Relaxed point defects in SrCaGa4O8 (P21/c)

Each is one defect in a periodic cell, named by the atoms that it adds and removes. Nearby atoms may have rearranged, and its site needn't be the most stable one. Unless it was free, the lattice is the bulk crystal's, which may come from another functional.

O in place of one Ga atom (Ca8Ga31O65Sr8, charge -1), loosely relaxed in r2SCAN:
112
Lattice="8.1509 -8.8885 0.4949 -8.1509 -8.8885 -0.4949 7.8795 0 -10.1745" pbc="T T T"
O 5.595 -13.99 -9.899
O 5.702 -5.206 -9.868
O 6.193 -8.287 -9.844
O 3.827 -10.341 -9.699
O 6.713 -2.316 -9.588
O 6.725 -11.139 -9.49
Ga 2.078 -9.687 -9.373
O 14.38 -8.239 -9.278
Ga 5.492 -9.845 -9.088
O 1.971 -7.903 -9.12
O 12.061 -10.253 -8.989
Ga 6.489 -12.828 -8.803
Ga 10.287 -9.704 -8.775
Ca 7.91 -7.004 -8.838
Sr 4.13 -6.837 -8.795
Ga 6.544 -3.969 -8.785
Ca 8.041 -15.849 -8.718
Ga 9.749 -12.763 -8.686
Ga 9.757 -3.886 -8.706
Ga 13.805 -9.833 -8.52
O 8.172 -4.767 -8.467
O 1.448 -11.101 -8.374
O 8.124 -13.547 -8.327
Sr 12.248 -6.742 -8.335
O 2.798 -4.839 -8.179
O 2.762 -13.703 -8.093
O 10.055 -8.101 -7.886
O 9.658 -11.123 -7.791
O 4.972 -9.34 -7.381
O 6.098 -15.549 -7.23
O 6.245 -6.753 -7.181
O 5.522 -0.713 -7.177
O 5.763 -12.572 -7.088
O -0.057 -8.616 -7.099
O 5.751 -3.771 -7.12
Sr 3.556 -11.239 -6.794
Sr 3.669 -2.364 -6.788
Ga -1.921 -8.208 -6.745
Ca 0.075 -11.124 -6.497
O 7.741 -9.252 -6.531
Ga 2.234 -5.4 -6.523
Ga 2.164 -14.313 -6.431
Ga 6.122 -8.394 -6.308
O 0.693 -6.499 -6.31
Ga 5.484 -14.156 -6.156
Ca 7.894 -11.545 -6.217
Ga 9.351 -8.429 -6.16
O 0.904 -7.983 -6.228
Ga 5.579 -5.352 -6.193
O 3.828 -6.005 -5.856
O 3.811 -14.872 -5.792
O 1.489 -3.893 -5.73
O 1.384 -12.851 -5.624
O 1.865 -10.189 -5.46
O 9.106 -6.736 -5.53
O 10.385 -9.542 -5.125
O -2.111 -8.035 -4.94
O -1.381 -11.033 -4.685
O 6.326 -13.966 -4.512
O 4.018 -12.098 -4.509
O 5.71 -8.23 -4.53
O 6.275 -5.112 -4.494
O 3.959 -3.143 -4.476
O 6.841 -11.092 -4.158
Ca -0.181 -6.485 -4.051
Ga 2.246 -12.421 -4.037
Ga 2.219 -3.634 -4.046
Ga -1.483 -9.405 -3.863
Ga 1.749 -9.529 -3.812
Ga 5.623 -3.519 -3.782
Ga 5.651 -12.413 -3.728
Ga 6.675 -9.387 -3.486
Ca 8.108 -6.265 -3.502
Sr 4.279 -6.507 -3.425
Sr 4.206 -15.353 -3.327
Ga 9.952 -9.384 -3.334
O 0.145 -8.751 -3.279
O 8.299 -8.58 -3.194
O -5.267 -8.429 -3.206
O 2.03 -14.06 -3.107
O 2.002 -5.255 -3.144
O 1.653 -2.2 -3.052
O 1.78 -11.139 -2.797
O 2.9 -8.453 -2.843
O -1.725 -6.621 -2.358
O -2.273 -9.647 -2.201
O 5.082 -3.998 -2.075
O 5.117 -12.875 -2.013
Sr -4.46 -10.94 -1.91
O 6.381 -6.603 -1.857
O -0.291 -12.978 -1.764
O -0.254 -4.16 -1.778
O 6.036 -9.632 -1.722
Ga -1.895 -13.825 -1.508
Ga -1.869 -4.981 -1.477
Ga 1.341 -13.787 -1.397
Ga -5.813 -7.912 -1.404
Ga 1.354 -4.973 -1.396
Ca -0.045 -1.906 -1.409
Sr 3.793 -10.943 -1.276
Ca -0.011 -10.711 -1.318
Ga -2.412 -8 -1.346
Ga 2.375 -7.962 -1.139
O -4.089 -7.263 -1.097
O -6.467 -9.624 -0.96
Ga 5.821 -8.014 -0.821
O 1.069 -15.472 -0.72
O 1.201 -6.648 -0.655
O 4.054 -7.511 -0.489
O 2.221 -12.599 -0.288
O 1.735 -9.504 -0.303
O 2.272 -3.794 -0.323

O in place of one Ga atom (Ca8Ga31O65Sr8, charge -3), loosely relaxed in r2SCAN:
112
Lattice="8.1509 -8.8885 0.4949 -8.1509 -8.8885 -0.4949 7.8795 0 -10.1745" pbc="T T T"
O 5.627 -14.033 -9.876
O 6.19 -8.216 -9.857
O 5.762 -5.176 -9.878
O 3.882 -10.218 -9.751
O 6.642 -11.155 -9.591
Ga 2.139 -9.704 -9.354
O 14.418 -8.267 -9.342
O 7.264 -2.08 -9.305
Ga 5.551 -9.782 -9.07
O 12.831 -11.316 -8.918
Ca 7.909 -6.806 -8.855
Ga 6.344 -3.686 -8.901
Ca 7.981 -15.871 -8.82
Ga 6.525 -12.812 -8.818
Sr 4.164 -6.817 -8.769
Ga 9.771 -12.742 -8.713
Ga 9.734 -3.863 -8.672
O 8.162 -13.584 -8.475
Ga 13.942 -9.881 -8.514
O 1.896 -8.102 -8.43
O 1.586 -11.074 -8.286
O 8.059 -4.546 -8.343
Sr 12.253 -6.839 -8.22
O 2.732 -4.882 -8.163
O 2.845 -13.576 -8.115
O 10.178 -9.827 -7.862
O 9.547 -11.171 -7.693
O 9.863 -7.118 -7.562
O 4.954 -9.303 -7.374
O 6.367 -15.533 -7.18
O 6.244 -6.695 -7.179
O 5.879 -12.549 -7.084
O -0.406 -9.213 -7.052
O 5.808 -3.646 -7.059
O 13.158 -9.201 -6.959
Sr 3.604 -2.31 -6.968
Ca -0.21 -11.581 -6.837
Sr 3.598 -11.386 -6.85
Ga -1.992 -8.296 -6.837
Ga 1.245 -8.469 -6.69
O 7.697 -9.207 -6.647
Ga 2.205 -5.413 -6.464
Ga 9.436 -8.548 -6.41
Ga 6.138 -8.347 -6.312
Ga 5.583 -14.161 -6.196
Ga 5.603 -5.264 -6.217
Ga 10.263 -5.753 -6.127
O 3.92 -14.962 -6.039
Ca 7.961 -11.399 -6.021
O 1.057 -6.768 -6.009
O 3.885 -5.932 -5.892
O 1.369 -13.041 -5.754
O 2.179 -9.653 -5.644
O 1.415 -3.954 -5.638
O 9.996 -9.889 -5.141
O -2.389 -8.18 -5.052
O 9.432 -7.133 -5.037
O -1.285 -11.08 -4.718
O 3.946 -12.32 -4.621
O 6.318 -13.942 -4.494
O 5.867 -8.104 -4.498
O 6.321 -5.077 -4.512
O 4.008 -3.096 -4.525
O 6.662 -11.033 -4.15
Ga 2.171 -12.602 -4.134
Ga 2.266 -3.521 -4.057
Ga -1.453 -9.384 -4.03
Ca -0.046 -6.29 -4.027
Ga 1.827 -9.439 -3.836
Ga 5.656 -3.489 -3.794
Ga 5.54 -12.412 -3.712
O 0.173 -8.606 -3.677
Sr 4.188 -15.379 -3.595
Sr 4.244 -6.424 -3.485
Ca 8.035 -6.399 -3.5
Ga 6.577 -9.376 -3.376
Ga 9.832 -9.346 -3.422
O -5.262 -8.422 -3.357
O 1.992 -14.152 -3.097
O 1.722 -11.146 -3.099
O 2.053 -5.127 -3.107
O 1.718 -2.142 -2.985
O 2.89 -8.287 -2.881
O 8.209 -8.722 -2.782
O -1.795 -6.57 -2.411
O -2.166 -9.597 -2.296
O 5.098 -3.949 -2.075
O 5.028 -12.812 -1.99
Sr -4.405 -10.882 -1.921
O -0.295 -13.053 -1.794
O 6.248 -6.608 -1.843
O -0.3 -4.081 -1.805
O 5.863 -9.661 -1.675
Ga -5.778 -7.892 -1.659
Ga -1.927 -13.827 -1.492
Ga -1.917 -4.929 -1.511
Ga 1.334 -13.82 -1.399
Ca -0.034 -10.752 -1.396
Ga -2.387 -7.985 -1.384
Ga 1.342 -4.855 -1.396
Ca 0.021 -1.787 -1.362
Ga 2.29 -7.991 -1.099
O -4.12 -7.405 -1.006
Sr 3.704 -10.853 -0.876
O -6.417 -9.449 -0.877
Ga 5.711 -8.027 -0.802
O 1.165 -15.498 -0.667
O 1.589 -9.565 -0.652
O 1.205 -6.54 -0.689
O 2.221 -12.647 -0.315
O 3.966 -7.698 -0.318
O 2.198 -3.641 -0.309

O in place of one Ga atom (Ca8Ga31O65Sr8, charge -5), relaxed in r2SCAN:
112
Lattice="8.1509 -8.8885 0.4949 -8.1509 -8.8885 -0.4949 7.8795 0 -10.1745" pbc="T T T"
O 5.497 -13.904 -9.868
O 6.286 -8.282 -9.904
O 5.513 -5.127 -9.887
O 3.854 -10.048 -9.756
O 1.856 -7.564 -9.731
O 6.618 -2.273 -9.527
O 6.728 -11.157 -9.447
Ga 2.006 -9.542 -9.298
O 14.345 -8.248 -9.258
Ga 5.54 -9.805 -9.105
O 12.109 -10.33 -9.046
Sr 4.021 -6.902 -8.889
Ga 6.513 -12.876 -8.755
Ca 7.97 -7.08 -8.819
Ga 9.767 -4.075 -8.799
Ga 6.494 -3.957 -8.823
Ga 10.384 -9.756 -8.726
O 8.095 -4.855 -8.704
Ga 9.751 -12.9 -8.643
O 1.541 -11.315 -8.602
O 8.116 -13.605 -8.23
Ga 13.852 -9.734 -8.241
Ca 0.236 -7.342 -8.155
Sr 12.329 -6.865 -8.237
O 2.796 -4.912 -8.07
O 9.976 -8.151 -7.887
O 9.664 -11.198 -7.821
O -1.117 -9.329 -7.728
O 10.776 -5.134 -7.683
O 1.839 -9.025 -7.552
O 5.088 -9.285 -7.397
O 6.283 -6.717 -7.155
O 6.141 -15.539 -7.076
O 5.74 -12.537 -7.075
O 5.746 -3.752 -7.13
Sr 3.463 -10.984 -6.884
O 12.621 -9.079 -6.827
Ga -2.359 -8.316 -6.787
Sr 3.595 -2.457 -6.771
Ca 0.318 -10.746 -6.72
O 7.765 -9.232 -6.474
Ga 2.164 -14.297 -6.404
Ga 2.219 -5.443 -6.371
Ga 6.171 -8.346 -6.274
Ca 7.96 -11.531 -6.181
Ga 5.645 -5.306 -6.154
Ga 5.482 -14.114 -6.125
Ga 9.403 -8.438 -6.117
O 0.87 -6.57 -6.094
O 1.475 -12.721 -5.83
O 3.817 -14.825 -5.745
O 3.905 -5.845 -5.708
O 1.601 -3.779 -5.697
O 9.191 -6.779 -5.375
O 1.934 -10.322 -5.146
O 10.257 -9.679 -5.077
O -2.283 -8.112 -4.963
O -1.273 -11.022 -4.735
O 6.312 -13.917 -4.482
O 4.068 -11.881 -4.547
O 5.696 -8.234 -4.507
O 6.362 -5.101 -4.449
O 4.026 -3.026 -4.364
Ga 2.224 -12.104 -4.204
O 6.894 -11.091 -4.13
Ca -0.136 -6.412 -4.148
Ga 2.284 -3.6 -3.999
Ga -1.492 -9.406 -3.921
Ga 5.727 -3.485 -3.77
Ga 5.623 -12.358 -3.748
Ga 1.737 -9.43 -3.628
Ga 6.658 -9.399 -3.463
O 0.106 -8.635 -3.386
Sr 4.318 -6.444 -3.36
Sr 4.147 -15.334 -3.292
O 2.096 -13.758 -3.283
Ga 9.943 -9.457 -3.274
Ca 8.235 -6.347 -3.266
O -5.18 -8.558 -3.221
O 1.99 -5.242 -3.157
O 8.288 -8.651 -3.101
O 1.62 -2.251 -2.96
O 2.915 -8.346 -2.766
O 1.763 -11.059 -2.644
O -1.653 -6.591 -2.377
O -2.185 -9.674 -2.209
O 5.17 -3.966 -2.063
O 5.123 -12.879 -2.039
Sr -4.466 -10.927 -1.859
O 6.337 -6.603 -1.8
O -0.27 -12.948 -1.663
O 5.966 -9.626 -1.729
O 1.112 -15.52 -1.585
O -0.271 -4.118 -1.647
Ga 1.422 -13.723 -1.54
Ga -1.887 -4.986 -1.469
Ga -1.874 -13.822 -1.445
Ga -2.363 -7.997 -1.403
Ga -5.855 -7.886 -1.419
Ga 1.324 -5.003 -1.41
Ca -0.042 -10.686 -1.25
O -4.02 -7.24 -1.256
Ca -0.101 -1.837 -1.293
Sr 3.809 -11.018 -1.193
O -6.455 -9.677 -0.954
Ga 2.39 -7.953 -1.039
Ga 5.798 -8.035 -0.753
O 1.13 -6.691 -0.69
O 4.042 -7.467 -0.423
O 2.444 -3.997 -0.385
O 2.308 -12.778 -0.237
O 1.746 -9.51 -0.24

O in place of one Ga atom (Ca8Ga31O65Sr8, charge -2, atomic moments summing to 0.9 μB), loosely relaxed in r2SCAN:
112
Lattice="8.1509 -8.8885 0.4949 -8.1509 -8.8885 -0.4949 7.8795 0 -10.1745" pbc="T T T"
O 5.611 -14.048 -9.869
O 6.196 -8.229 -9.862
O 5.792 -5.206 -9.865
O 3.886 -10.208 -9.793
O 6.668 -11.17 -9.585
Ga 2.154 -9.686 -9.365
O 14.43 -8.292 -9.322
O 7.254 -2.11 -9.296
Ga 5.551 -9.804 -9.097
O 12.815 -11.329 -8.894
Ca 7.904 -6.789 -8.862
Ga 6.347 -3.718 -8.881
Ca 7.97 -15.912 -8.833
Ga 9.788 -12.879 -8.77
Ga 6.52 -12.832 -8.827
Sr 4.185 -6.841 -8.76
Ga 9.725 -3.836 -8.707
O 8.155 -13.623 -8.473
Ga 13.939 -9.899 -8.505
O 1.911 -8.084 -8.435
O 1.595 -11.058 -8.31
O 8.076 -4.548 -8.303
O 2.852 -13.556 -8.169
O 10.073 -10.011 -8.209
Sr 12.255 -6.842 -8.188
O 2.767 -4.889 -8.163
O 9.466 -11.206 -7.854
O 9.867 -7.149 -7.545
O 4.98 -9.342 -7.391
O 6.347 -15.546 -7.184
O 6.25 -6.726 -7.161
O 5.893 -12.556 -7.086
O -0.39 -9.197 -7.066
O 5.81 -3.668 -7.043
O 13.15 -9.227 -6.938
Sr 3.635 -2.343 -6.938
Ca -0.191 -11.558 -6.841
Sr 3.582 -11.391 -6.836
Ga -1.987 -8.306 -6.831
Ga 1.253 -8.437 -6.695
Ga 2.111 -14.515 -6.649
O 7.725 -9.206 -6.55
Ga 2.213 -5.407 -6.462
Ga 6.113 -8.377 -6.3
Ga 5.587 -14.167 -6.197
Ga 9.332 -8.337 -6.232
Ga 5.625 -5.291 -6.195
Ca 7.887 -11.437 -6.065
O 3.895 -14.903 -6.028
O 1.043 -6.735 -5.999
O 3.888 -5.923 -5.882
O 1.457 -12.877 -5.782
O 1.51 -3.841 -5.742
O 2.202 -9.587 -5.628
O 10.158 -9.686 -5.221
O -2.332 -8.142 -5.038
O 9.331 -6.875 -5.039
O -1.292 -11.081 -4.722
O 3.971 -12.224 -4.572
O 6.315 -13.936 -4.496
O 5.775 -8.174 -4.499
O 6.308 -5.094 -4.48
O 4.012 -3.058 -4.509
Ga 2.201 -12.543 -4.116
O 6.73 -11.058 -4.139
Ga 2.279 -3.546 -4.078
Ga -1.456 -9.395 -4.013
Ca -0.115 -6.34 -4.014
Ga 1.829 -9.429 -3.829
Ga 5.653 -3.492 -3.784
Ga 5.567 -12.401 -3.688
Sr 4.185 -15.365 -3.592
O 0.169 -8.631 -3.6
Sr 4.224 -6.476 -3.488
Ga 6.6 -9.388 -3.392
Ga 9.868 -9.364 -3.436
O -5.249 -8.427 -3.358
Ca 8.019 -6.336 -3.389
O 2.034 -5.149 -3.156
O 1.997 -14.113 -3.119
O 1.724 -11.115 -3.048
O 1.692 -2.148 -3.048
O 8.238 -8.677 -2.901
O 2.89 -8.349 -2.784
O -1.826 -6.587 -2.402
O -2.191 -9.611 -2.292
O 5.076 -3.96 -2.072
O 5.034 -12.813 -1.976
Sr -4.42 -10.88 -1.953
O -0.317 -13.063 -1.799
O 6.194 -6.624 -1.817
O -0.301 -4.13 -1.848
O 5.937 -9.683 -1.67
Ga -5.788 -7.892 -1.664
Ga -1.957 -13.833 -1.483
Ga -1.924 -4.945 -1.504
Ga 1.327 -13.818 -1.427
Ca -0.043 -10.738 -1.403
Ga -2.418 -8.001 -1.378
Ga 1.343 -4.88 -1.429
Ca 0.032 -1.848 -1.347
Ga 2.3 -8.021 -1.023
O -4.141 -7.4 -0.99
Sr 3.738 -10.857 -0.887
O -6.433 -9.445 -0.883
Ga 5.723 -8.066 -0.781
O 1.132 -15.501 -0.708
O 1.252 -6.543 -0.666
O 1.563 -9.569 -0.462
O 2.144 -3.616 -0.354
O 2.24 -12.667 -0.347
O 3.98 -7.852 -0.229

O in place of one Ga atom (Ca8Ga31O65Sr8, charge -4, atomic moments summing to 0.9 μB), loosely relaxed in r2SCAN:
112
Lattice="8.1509 -8.8885 0.4949 -8.1509 -8.8885 -0.4949 7.8795 0 -10.1745" pbc="T T T"
O 5.51 -13.929 -9.863
O 6.255 -8.287 -9.864
O 5.581 -5.146 -9.853
O 3.869 -10.166 -9.76
O 1.78 -7.574 -9.721
O 6.741 -11.18 -9.457
O 6.668 -2.267 -9.496
Ga 2.072 -9.594 -9.357
O 14.348 -8.225 -9.253
O 12.134 -10.286 -9.119
Ga 5.546 -9.84 -9.093
Ga 6.511 -12.887 -8.752
Ga 10.408 -9.745 -8.765
Ca 7.948 -7.052 -8.809
Sr 4.015 -6.903 -8.845
Ga 6.524 -3.952 -8.797
Ga 9.778 -3.953 -8.717
Ga 9.757 -12.876 -8.645
O 8.148 -4.801 -8.566
O 1.512 -11.164 -8.457
Ga 13.868 -9.727 -8.262
Sr 12.311 -6.85 -8.267
O 8.125 -13.603 -8.231
Ca 0.167 -7.214 -8.183
O 2.718 -13.85 -8.115
O 2.797 -4.902 -8.078
O 10.01 -8.134 -7.906
O 9.697 -11.177 -7.827
O 2.249 -8.528 -7.813
O -0.987 -9.312 -7.695
O 5.11 -9.403 -7.361
O 6.228 -6.731 -7.164
O 6.102 -15.559 -7.084
O 5.747 -12.565 -7.06
O 5.844 -3.716 -7.065
Sr 3.525 -11.122 -6.85
O 12.695 -9.147 -6.828
Ga -2.302 -8.354 -6.787
Sr 3.603 -2.485 -6.754
Ca 0.032 -11.072 -6.632
O 7.775 -9.219 -6.512
Ga 2.165 -14.308 -6.392
Ga 2.206 -5.453 -6.384
Ga 6.161 -8.373 -6.288
Ca 7.961 -11.514 -6.193
Ga 5.483 -14.142 -6.112
Ga 9.409 -8.442 -6.146
O 0.841 -6.563 -6.09
Ga 5.643 -5.313 -6.14
O 1.422 -12.767 -5.769
O 3.806 -14.811 -5.716
O 3.893 -5.791 -5.683
O 1.58 -3.794 -5.689
O 1.825 -10.257 -5.368
O 9.18 -6.782 -5.408
O 10.268 -9.681 -5.105
O -2.331 -8.135 -4.968
O -1.316 -11.039 -4.679
O 6.271 -13.929 -4.454
O 4.022 -11.832 -4.502
O 5.704 -8.234 -4.518
O 6.372 -5.106 -4.441
O 4.012 -3.005 -4.327
Ga 2.192 -12.151 -4.177
O 6.866 -11.093 -4.153
Ca -0.13 -6.381 -4.118
Ga 2.276 -3.615 -3.998
Ga -1.503 -9.388 -3.911
Ga 1.699 -9.422 -3.792
Ga 5.598 -12.353 -3.74
Ga 5.695 -3.519 -3.738
Ga 6.656 -9.401 -3.468
O 0.096 -8.607 -3.427
Sr 4.315 -6.48 -3.351
Sr 4.164 -15.353 -3.284
Ga 9.939 -9.473 -3.304
Ca 8.236 -6.358 -3.263
O 2.113 -13.795 -3.249
O -5.182 -8.578 -3.24
O 8.293 -8.662 -3.112
O 2.002 -5.233 -3.108
O 1.608 -2.254 -2.97
O 1.702 -11.027 -2.757
O 2.868 -8.382 -2.832
O -1.684 -6.589 -2.356
O -2.176 -9.666 -2.191
O 5.119 -12.864 -2.019
O 5.144 -4.011 -2.039
Sr -4.44 -10.947 -1.905
O 6.352 -6.63 -1.805
O -0.271 -12.979 -1.697
O 5.971 -9.639 -1.732
O -0.267 -4.122 -1.627
O 1.112 -15.549 -1.525
Ga 1.417 -13.752 -1.517
Ga -5.841 -7.942 -1.472
Ga -1.89 -4.974 -1.456
Ga -1.867 -13.858 -1.442
Ga -2.363 -7.997 -1.371
Ga 1.341 -4.976 -1.362
Sr 3.777 -10.977 -1.275
Ca -0.041 -10.717 -1.27
Ca -0.105 -1.847 -1.317
O -4.049 -7.288 -1.208
Ga 2.363 -7.963 -1.099
O -6.426 -9.706 -0.966
Ga 5.791 -8.052 -0.754
O 1.147 -6.673 -0.661
O 4.025 -7.471 -0.482
O 2.279 -12.736 -0.252
O 1.742 -9.52 -0.276
O 2.387 -3.898 -0.315

Sr in place of one O atom (Ca8Ga32O63Sr9, charge +2), loosely relaxed in r2SCAN:
112
Lattice="8.1509 -8.8885 0.4949 -8.1509 -8.8885 -0.4949 7.8795 0 -10.1745" pbc="T T T"
O 5.649 -14.042 -9.856
O 5.446 -5.084 -9.911
O 6.188 -8.289 -9.723
O 6.682 -2.31 -9.529
O 6.709 -11.12 -9.44
O 3.831 -10.418 -9.388
O 14.309 -8.28 -9.415
O 12.013 -10.275 -9.251
Ga 2.088 -9.709 -9.215
Ca 7.907 -15.911 -8.852
Ga 5.53 -9.821 -8.902
Ga 10.28 -9.744 -8.862
Ca 8.034 -7.098 -8.874
Ga 6.582 -12.843 -8.825
Ga 6.425 -3.994 -8.811
Sr 4.123 -6.803 -8.652
Ga 9.608 -3.913 -8.742
Ga 9.823 -12.844 -8.648
Ga 13.681 -9.843 -8.604
O 8.049 -4.829 -8.583
O 8.182 -13.636 -8.379
Sr 12.268 -6.843 -8.402
O 1.372 -11.175 -8.325
O 1.873 -8.12 -8.297
O 2.656 -13.791 -8.222
O 10.141 -8.125 -7.955
O 2.803 -4.856 -8.007
O 9.692 -11.159 -7.839
O 6.19 -15.644 -7.236
O 6.297 -6.634 -7.211
O 5.848 -12.605 -7.114
Sr 3.54 -11.659 -7.103
O 5.116 -9.385 -7.098
O 5.829 -3.712 -7.057
O -0.451 -9.18 -7.002
O 13.13 -9.378 -6.909
Ga -2.095 -8.38 -6.808
Sr 3.615 -2.427 -6.768
O 7.919 -9.2 -6.652
Ca -0.287 -11.439 -6.642
Ga 1.125 -8.345 -6.585
Ga 2.16 -14.304 -6.486
Ca 7.961 -11.509 -6.265
Ga 6.427 -8.231 -6.348
Ga 2.229 -5.404 -6.329
Ga 5.632 -14.225 -6.228
Ga 9.541 -8.424 -6.21
Ga 5.596 -5.302 -6.118
O 3.86 -14.677 -5.883
O 0.974 -6.659 -5.894
O 1.501 -12.711 -5.741
O 3.904 -6.023 -5.738
O 1.51 -3.818 -5.63
O 9.177 -6.755 -5.525
O 2.028 -9.476 -5.427
O 10.42 -9.567 -5.094
O -2.535 -8.189 -5.042
Sr 4.292 -9.553 -4.789
O -1.305 -10.998 -4.597
O 6.335 -13.923 -4.542
O 3.967 -11.893 -4.497
O 6.118 -8.012 -4.507
O 6.372 -5.005 -4.459
O 4.027 -3.168 -4.43
O 6.672 -10.926 -4.346
Ga 2.187 -12.385 -4.048
Ga 2.278 -3.572 -3.97
Ga -1.627 -9.316 -3.919
Ca -0.145 -6.203 -3.903
Ga 5.65 -12.377 -3.798
Ga 5.688 -3.438 -3.691
Ga 1.626 -9.184 -3.571
Sr 4.219 -15.321 -3.49
O -0.041 -8.481 -3.516
Ca 8.092 -6.315 -3.521
Ga 6.945 -9.343 -3.43
Ga 10.109 -9.397 -3.303
O -5.102 -8.433 -3.185
Sr 4.352 -6.188 -3.243
O 1.998 -14.006 -3.135
O 2.075 -5.194 -3.075
O 1.688 -10.983 -2.956
O 8.493 -8.57 -2.966
O 1.751 -2.153 -2.938
O -1.966 -6.651 -2.32
O -2.22 -9.657 -2.16
O 5.079 -12.892 -2.133
O 5.132 -3.996 -1.998
O 5.855 -9.608 -1.948
O -0.324 -4.28 -1.917
O 6.46 -6.589 -1.842
Sr -4.373 -10.933 -1.723
O -0.234 -12.963 -1.644
Ga -1.821 -13.844 -1.451
Ga -5.792 -7.955 -1.533
Ga -1.985 -4.982 -1.499
Ga 1.378 -13.818 -1.366
Ga 2.296 -8.037 -1.385
Ga 1.306 -5.001 -1.381
Sr 3.732 -11.075 -1.29
Ca -0.122 -10.7 -1.308
Ga -2.464 -8.05 -1.239
Ca 0.14 -2.054 -1.209
Ga 5.759 -8.045 -0.942
O 3.99 -7.455 -0.828
O 1.166 -15.51 -0.68
O -6.468 -9.512 -0.747
O -4.185 -7.682 -0.686
O 1.202 -6.689 -0.709
O 1.667 -9.505 -0.366
O 2.028 -3.639 -0.362
O 2.349 -12.74 -0.249

Sr in place of one O atom (Ca8Ga32O63Sr9, charge +4), loosely relaxed in r2SCAN:
112
Lattice="8.1509 -8.8885 0.4949 -8.1509 -8.8885 -0.4949 7.8795 0 -10.1745" pbc="T T T"
O 5.621 -14.107 -9.869
O 5.565 -5.22 -9.874
O 3.821 -10.378 -9.753
O 6.197 -8.258 -9.831
O 6.634 -11.221 -9.628
O 6.407 -2.357 -9.645
Ga 2.11 -9.766 -9.359
O 12.01 -9.422 -9.392
O 14.719 -8.28 -9.387
Ga 5.505 -9.853 -9.154
Ga 10.208 -9.563 -8.884
Ga 6.49 -12.837 -8.799
Ca 7.859 -6.983 -8.763
Ga 6.325 -3.968 -8.777
Ca 8.114 -15.785 -8.737
Ga 9.809 -12.74 -8.729
Ga 13.722 -9.714 -8.692
Sr 4.131 -6.898 -8.699
Ga 9.575 -3.868 -8.684
O 8.157 -13.502 -8.413
O 1.896 -8.161 -8.444
O 7.987 -4.681 -8.369
O 1.462 -11.15 -8.31
O 2.706 -4.957 -8.21
O 9.907 -11.076 -7.881
O 9.983 -8.019 -7.887
O 10.809 -5.062 -7.93
Sr 12.395 -7.169 -7.82
O 4.946 -9.31 -7.463
O 6.396 -15.637 -7.113
O 5.814 -12.584 -7.095
O 6.231 -6.705 -7.123
O 5.743 -3.661 -7.024
O 13.314 -9.316 -6.885
Sr 3.635 -11.242 -6.817
O -0.244 -9.33 -6.848
O 7.711 -9.203 -6.683
Ga -1.799 -8.409 -6.747
Ga 1.337 -8.405 -6.681
Ga 2.222 -14.304 -6.595
Ca -0.245 -11.587 -6.613
Sr 3.628 -2.268 -6.587
Ga 2.206 -5.371 -6.481
Ga 6.089 -8.407 -6.358
Ga 5.651 -14.189 -6.205
Ca 8.034 -11.448 -6.223
Ga 9.264 -8.355 -6.19
O 3.909 -14.892 -6.051
Ga 5.582 -5.29 -6.149
O 1.025 -6.711 -6.028
O 1.62 -12.752 -5.758
O 3.858 -5.888 -5.842
O 1.6 -3.799 -5.69
O 2.369 -9.447 -5.583
O 9.158 -6.661 -5.494
O 10.069 -9.562 -5.06
O -2.023 -8.107 -4.931
O 6.263 -13.979 -4.493
O 4.078 -11.921 -4.525
O -1.238 -11.114 -4.479
O 5.792 -8.294 -4.549
O 6.272 -5.042 -4.432
O 6.934 -11.129 -4.191
O 3.981 -2.932 -4.179
Ga 2.403 -12.519 -4.066
Ca -0.252 -6.381 -4.137
Ga 2.237 -3.586 -3.971
Ga 1.962 -9.504 -3.844
Ga -1.366 -9.407 -3.814
Ga 5.669 -12.388 -3.727
Sr 4.247 -6.69 -3.603
Ga 5.63 -3.507 -3.589
Sr 4.272 -15.476 -3.538
Ga 6.66 -9.482 -3.478
Ca 8.131 -6.117 -3.528
Ga 9.775 -9.388 -3.263
O -5.261 -8.487 -3.287
O 2.166 -14.135 -3.174
O 0.346 -8.649 -3.156
O 1.774 -11.133 -3.014
O 2.081 -5.212 -3.044
O 1.533 -2.19 -2.983
O 8.159 -8.467 -2.748
O 2.954 -8.5 -2.585
O -1.842 -6.64 -2.364
O -2.192 -9.639 -2.184
O 4.97 -12.852 -2.066
O -0.16 -13.204 -2.041
Sr -4.454 -10.8 -2.017
O -0.476 -4.202 -1.929
O 5.099 -4.036 -1.837
O 6.137 -9.73 -1.689
O 6.088 -6.653 -1.748
Ga -5.828 -7.949 -1.596
Ga -1.707 -13.89 -1.462
Ga 1.502 -13.859 -1.453
Ga 1.449 -8.163 -1.546
Ga -2.101 -4.994 -1.501
Ga 1.083 -4.943 -1.5
Ca -0.04 -10.976 -1.391
Sr 3.81 -10.783 -1.341
Ga -2.458 -8.012 -1.309
Ca -0.04 -2.06 -1.266
Ga 6.877 -8.135 -1.048
O -6.518 -9.521 -0.864
O -4.194 -7.454 -0.93
O 1.032 -15.545 -0.813
O 1.301 -6.585 -0.637
O 2.182 -12.555 -0.37
O 2.017 -3.757 -0.361
O 1.396 -9.514 -0.319
Sr 3.68 -5.494 -0.258
